Relaxed structures from a DFT study of these cases:
- Rh in place of one Ni atom 0.7 Å below the Si-terminated NiSi2(111) surface
- Rh in place of one Ni atom 3.8 Å below the Si-terminated NiSi2(111) surface

They can include metastable forms, forms that only their symmetry keeps from distorting, and reference structures, such as a clean host or a free molecule. Many lattices were held, and may come from another functional. Learned potentials proposed many of the starting structures, and made any amorphous part.

A slab (15 Ni, 1 Rh and 32 Si atoms), relaxed in rev-vdW-DF2 with the first 16 atoms held:
48
Lattice="7.6835 0 0 -3.8417 6.6541 0 0 0 24.5" pbc="T T F"
Si 0 2.218 5.5
Si 3.842 2.218 5.5
Si -1.921 5.545 5.5
Si 1.921 5.545 5.5
Ni 1.921 1.109 6.284
Ni 5.763 1.109 6.284
Ni 0 4.436 6.284
Ni 3.842 4.436 6.284
Si 0 0 7.068
Si 3.842 0 7.068
Si -1.921 3.327 7.068
Si 1.921 3.327 7.068
Si 1.921 1.109 8.637
Si 5.763 1.109 8.637
Si 0 4.436 8.637
Si 3.842 4.436 8.637
Ni 0 0 9.408
Ni -1.92 3.327 9.423
Ni 1.92 3.327 9.423
Ni 0 6.653 9.423
Si 0 2.215 10.222
Si 3.842 2.218 10.227
Si -1.924 5.547 10.222
Si 1.924 5.547 10.222
Si 0 0 11.764
Si -1.92 3.328 11.79
Si 1.919 3.328 11.789
Si 0 6.653 11.789
Ni 0 2.21 12.576
Ni 3.841 2.218 12.587
Ni -1.928 5.549 12.576
Ni 1.928 5.549 12.576
Si 1.92 1.108 13.368
Si 5.763 1.109 13.368
Si 0 4.436 13.361
Si 3.841 4.436 13.368
Si 0 2.158 14.942
Si 3.842 2.218 14.948
Si -1.973 5.575 14.942
Si 1.973 5.575 14.942
Ni 1.928 1.113 15.695
Ni 5.756 1.113 15.694
Ni 3.842 4.428 15.694
Rh 0 4.436 15.757
Si 0 0 16.436
Si 3.842 0.071 16.44
Si 1.982 3.292 16.44
Si 5.702 3.292 16.44

A slab (15 Ni, 1 Rh and 32 Si atoms), relaxed in rev-vdW-DF2 with the first 16 atoms held:
48
Lattice="7.6835 0 0 -3.8417 6.6541 0 0 0 24.5" pbc="T T F"
Si 0 2.218 5.5
Si 3.842 2.218 5.5
Si -1.921 5.545 5.5
Si 1.921 5.545 5.5
Ni 1.921 1.109 6.284
Ni 5.763 1.109 6.284
Ni 0 4.436 6.284
Ni 3.842 4.436 6.284
Si 0 0 7.068
Si 3.842 0 7.068
Si -1.921 3.327 7.068
Si 1.921 3.327 7.068
Si 1.921 1.109 8.637
Si 5.763 1.109 8.637
Si 0 4.436 8.637
Si 3.842 4.436 8.637
Ni 3.857 0.009 9.414
Ni 7.668 0.009 9.414
Ni 1.921 3.327 9.443
Ni 5.762 3.309 9.414
Si -1.921 5.545 10.173
Si 0.002 2.219 10.25
Si 3.84 2.219 10.25
Si 1.921 5.543 10.25
Si 3.886 0.026 11.777
Si 7.639 0.026 11.777
Si 1.921 3.327 11.811
Si 5.762 3.276 11.777
Ni 0.003 2.22 12.614
Ni 3.838 2.22 12.614
Rh -1.921 5.546 12.608
Ni 1.92 5.541 12.614
Si 5.762 1.109 13.369
Si 1.92 1.159 13.434
Si 0.042 4.412 13.434
Si 3.799 4.412 13.434
Si 0.004 2.221 14.994
Si 3.837 2.221 14.994
Si 1.92 5.54 14.994
Si -1.921 5.546 15.068
Ni 5.762 1.109 15.68
Ni 1.92 1.125 15.762
Ni 0.013 4.428 15.762
Ni 3.827 4.428 15.762
Si 3.849 0.005 16.454
Si 7.675 0.005 16.454
Si 1.92 3.328 16.476
Si 5.762 3.319 16.454
